Relaxed structures: Pm-3m FeNi3(110) on P-3m1 ZrTe2(0001)

4 cells of FeNi3(110) on 5 of ZrTe2(0001), with [001] along [1-100]; the film is strained by +0.6% and −1.4% in the plane and +0.5% along its normal. The learned potential PET-MAD placed the film on the substrate, for up to three pairs of terminations. DFT then relaxed up to 6 Å on each side of the interface, with the rest of the substrate held and the rest of the film rigid, and the same atoms of each slab alone.

The interface (20 Fe, 60 Ni, 20 Te and 10 Zr atoms), relaxed in r2SCAN+rVV10:
110
Lattice="0 6.9083 0 -9.9713 -3.4541 0 0 0 38.4" pbc="T T F"
Te -7.983 -2.308 7.666
Te -5.989 1.147 7.666
Te -2.001 1.147 7.666
Te -3.995 4.601 7.666
Te -0.006 4.601 7.666
Zr -7.99 -0.015 9.434
Zr -4.002 -0.015 9.434
Zr -5.996 3.439 9.434
Zr -2.007 3.439 9.434
Zr -0.013 6.893 9.434
Te -5.995 -1.155 11.197
Te -7.989 2.299 11.197
Te -4 2.299 11.197
Te -0.012 2.299 11.197
Te -2.006 5.753 11.197
Te -9.963 1.166 14.184
Te -7.938 -2.283 14.273
Te -5.918 1.224 14.267
Te -2.013 1.171 14.275
Te -4.044 4.679 14.272
Zr -7.931 0.072 15.928
Zr -2.022 3.529 15.924
Zr -9.957 3.398 15.952
Zr -3.986 0.038 16.059
Zr -5.972 3.484 16.067
Te -9.961 -1.121 17.607
Te -6.087 -1.09 17.888
Te -7.997 2.321 17.862
Te -3.86 2.361 17.886
Te -1.954 5.778 17.857
Fe -9.952 -2.957 19.562
Ni -7.46 0.488 19.567
Ni -2.474 3.943 19.565
Fe -9.954 0.468 19.7
Fe -4.936 0.52 19.659
Ni -2.518 0.543 19.657
Ni -7.418 3.997 19.655
Fe -4.999 3.977 19.657
Ni -8.716 -1.233 20.846
Ni -8.703 2.241 20.819
Ni -1.218 2.222 20.845
Ni -1.23 5.697 20.82
Ni -6.212 -1.194 20.88
Ni -3.724 -1.227 20.853
Ni -6.209 2.228 20.852
Ni -3.722 2.259 20.879
Ni -9.953 -2.959 22.061
Ni -9.953 0.524 22.085
Fe -7.467 0.516 22.064
Ni -4.962 0.519 22.094
Fe -2.477 0.512 22.092
Fe -7.458 3.965 22.091
Ni -4.973 3.973 22.092
Fe -2.467 3.97 22.064
Ni -8.712 -1.212 23.336
Ni -6.211 -1.205 23.347
Ni -3.722 -1.215 23.344
Ni -8.708 2.241 23.337
Ni -6.212 2.24 23.344
Ni -3.723 2.249 23.347
Ni -1.222 2.242 23.336
Ni -1.226 5.696 23.337
Fe -9.953 -2.937 24.569
Fe -9.953 0.514 24.581
Ni -7.462 0.516 24.576
Fe -4.966 0.517 24.584
Ni -2.472 0.516 24.58
Ni -7.462 3.97 24.58
Fe -4.969 3.971 24.583
Ni -2.473 3.97 24.576
Ni -8.707 -1.211 25.824
Ni -6.214 -1.211 25.824
Ni -3.721 -1.211 25.824
Ni -8.707 2.243 25.824
Ni -6.214 2.243 25.824
Ni -3.721 2.243 25.824
Ni -1.228 2.243 25.824
Ni -1.228 5.697 25.824
Ni -9.953 -2.938 27.069
Ni -9.953 0.516 27.069
Fe -7.46 0.516 27.069
Ni -4.967 0.516 27.069
Fe -2.474 0.516 27.069
Fe -7.46 3.97 27.069
Ni -4.967 3.97 27.069
Fe -2.474 3.97 27.069
Ni -8.707 -1.211 28.314
Ni -6.214 -1.211 28.314
Ni -3.721 -1.211 28.314
Ni -8.707 2.243 28.314
Ni -6.214 2.243 28.314
Ni -3.721 2.243 28.314
Ni -1.228 2.243 28.314
Ni -1.228 5.697 28.314
Fe -9.953 -2.938 29.559
Fe -9.953 0.516 29.559
Ni -7.46 0.516 29.559
Fe -4.967 0.516 29.559
Ni -2.474 0.516 29.559
Ni -7.46 3.97 29.559
Fe -4.967 3.97 29.559
Ni -2.474 3.97 29.559
Ni -8.707 -1.211 30.804
Ni -6.214 -1.211 30.804
Ni -3.721 -1.211 30.804
Ni -8.707 2.243 30.804
Ni -6.214 2.243 30.804
Ni -3.721 2.243 30.804
Ni -1.228 2.243 30.804
Ni -1.228 5.697 30.804

The strained slab of Pm-3m FeNi3(110) alone (20 Fe and 60 Ni atoms), relaxed in r2SCAN+rVV10:
80
Lattice="0 6.9083 0 -9.9713 -3.4541 0 0 0 25.6" pbc="T T F"
Fe -9.952 -2.926 7.283
Fe -9.952 0.528 7.283
Ni -7.46 0.528 7.304
Fe -4.967 0.528 7.283
Ni -2.474 0.528 7.304
Ni -7.46 3.982 7.304
Fe -4.967 3.982 7.283
Ni -2.474 3.982 7.304
Ni -8.711 -1.199 8.389
Ni -6.208 -1.199 8.39
Ni -3.726 -1.199 8.389
Ni -8.711 2.255 8.389
Ni -6.208 2.255 8.39
Ni -3.726 2.255 8.389
Ni -1.222 2.255 8.39
Ni -1.222 5.71 8.39
Ni -9.952 -2.926 9.674
Ni -9.952 0.528 9.674
Fe -7.46 0.528 9.692
Ni -4.967 0.528 9.674
Fe -2.474 0.528 9.692
Fe -7.46 3.982 9.692
Ni -4.967 3.982 9.674
Fe -2.474 3.982 9.692
Ni -8.707 -1.199 10.932
Ni -6.212 -1.199 10.932
Ni -3.721 -1.199 10.932
Ni -8.707 2.255 10.932
Ni -6.212 2.255 10.932
Ni -3.721 2.255 10.932
Ni -1.226 2.255 10.932
Ni -1.226 5.71 10.932
Fe -9.952 -2.926 12.177
Fe -9.952 0.528 12.177
Ni -7.459 0.528 12.178
Fe -4.966 0.528 12.177
Ni -2.473 0.528 12.178
Ni -7.459 3.982 12.178
Fe -4.966 3.982 12.177
Ni -2.473 3.982 12.178
Ni -8.705 -1.199 13.422
Ni -6.212 -1.199 13.422
Ni -3.719 -1.199 13.422
Ni -8.705 2.255 13.422
Ni -6.212 2.255 13.422
Ni -3.719 2.255 13.422
Ni -1.227 2.255 13.422
Ni -1.227 5.709 13.422
Ni -9.951 -2.926 14.667
Ni -9.951 0.528 14.667
Fe -7.459 0.528 14.667
Ni -4.966 0.528 14.667
Fe -2.473 0.528 14.667
Fe -7.459 3.982 14.667
Ni -4.966 3.982 14.667
Fe -2.473 3.982 14.667
Ni -8.705 -1.199 15.912
Ni -6.212 -1.199 15.912
Ni -3.719 -1.199 15.912
Ni -8.705 2.255 15.912
Ni -6.212 2.255 15.912
Ni -3.719 2.255 15.912
Ni -1.227 2.255 15.912
Ni -1.227 5.709 15.912
Fe -9.951 -2.926 17.157
Fe -9.951 0.528 17.157
Ni -7.459 0.528 17.157
Fe -4.966 0.528 17.157
Ni -2.473 0.528 17.157
Ni -7.459 3.982 17.157
Fe -4.966 3.982 17.157
Ni -2.473 3.982 17.157
Ni -8.705 -1.199 18.402
Ni -6.212 -1.199 18.402
Ni -3.719 -1.199 18.402
Ni -8.705 2.255 18.402
Ni -6.212 2.255 18.402
Ni -3.719 2.255 18.402
Ni -1.227 2.255 18.402
Ni -1.227 5.709 18.402

The strained slab of Pm-3m FeNi3(110) alone (20 Fe and 60 Ni atoms), relaxed in r2SCAN+rVV10:
80
Lattice="0 6.9083 0 -9.9713 -3.4541 0 0 0 25.6" pbc="T T F"
Ni -7.747 0.551 7.284
Ni -5.27 0.551 7.284
Ni -2.761 0.551 7.284
Ni -0.284 0.551 7.284
Ni -7.747 4.005 7.284
Ni -5.27 4.005 7.284
Ni -2.761 4.005 7.284
Ni -0.284 4.005 7.284
Ni -9.001 -1.176 8.436
Fe -6.508 -1.176 8.395
Ni -4.016 -1.176 8.436
Ni -9.001 2.278 8.436
Fe -6.508 2.278 8.395
Ni -4.016 2.278 8.436
Fe -1.523 2.278 8.395
Fe -1.523 5.732 8.395
Ni -7.752 0.551 9.694
Ni -5.264 0.551 9.694
Ni -2.767 0.551 9.694
Ni -0.279 0.551 9.694
Ni -7.752 4.006 9.694
Ni -5.264 4.005 9.694
Ni -2.767 4.006 9.694
Ni -0.279 4.005 9.694
Fe -9.001 -1.176 10.924
Ni -6.508 -1.176 10.935
Fe -4.016 -1.176 10.924
Fe -9.001 2.278 10.924
Ni -6.508 2.278 10.935
Fe -4.016 2.278 10.924
Ni -1.523 2.278 10.935
Ni -1.523 5.732 10.935
Ni -7.757 0.551 12.176
Ni -5.259 0.551 12.176
Ni -2.772 0.551 12.176
Ni -0.274 0.551 12.176
Ni -7.757 4.005 12.176
Ni -5.259 4.005 12.176
Ni -2.772 4.005 12.176
Ni -0.274 4.005 12.176
Ni -9.001 -1.176 13.422
Fe -6.508 -1.176 13.422
Ni -4.016 -1.176 13.422
Ni -9.001 2.278 13.422
Fe -6.508 2.278 13.422
Ni -4.016 2.278 13.422
Fe -1.523 2.278 13.422
Fe -1.523 5.732 13.422
Ni -7.755 0.551 14.667
Ni -5.262 0.551 14.667
Ni -2.769 0.551 14.667
Ni -0.276 0.551 14.667
Ni -7.755 4.005 14.667
Ni -5.262 4.005 14.667
Ni -2.769 4.005 14.667
Ni -0.276 4.005 14.667
Fe -9.001 -1.176 15.912
Ni -6.508 -1.176 15.912
Fe -4.016 -1.176 15.912
Fe -9.001 2.278 15.912
Ni -6.508 2.278 15.912
Fe -4.016 2.278 15.912
Ni -1.523 2.278 15.912
Ni -1.523 5.732 15.912
Ni -7.755 0.551 17.157
Ni -5.262 0.551 17.157
Ni -2.769 0.551 17.157
Ni -0.276 0.551 17.157
Ni -7.755 4.005 17.157
Ni -5.262 4.005 17.157
Ni -2.769 4.005 17.157
Ni -0.276 4.005 17.157
Ni -9.001 -1.176 18.402
Fe -6.508 -1.176 18.402
Ni -4.016 -1.176 18.402
Ni -9.001 2.278 18.402
Fe -6.508 2.278 18.402
Ni -4.016 2.278 18.402
Fe -1.523 2.278 18.402
Fe -1.523 5.732 18.402
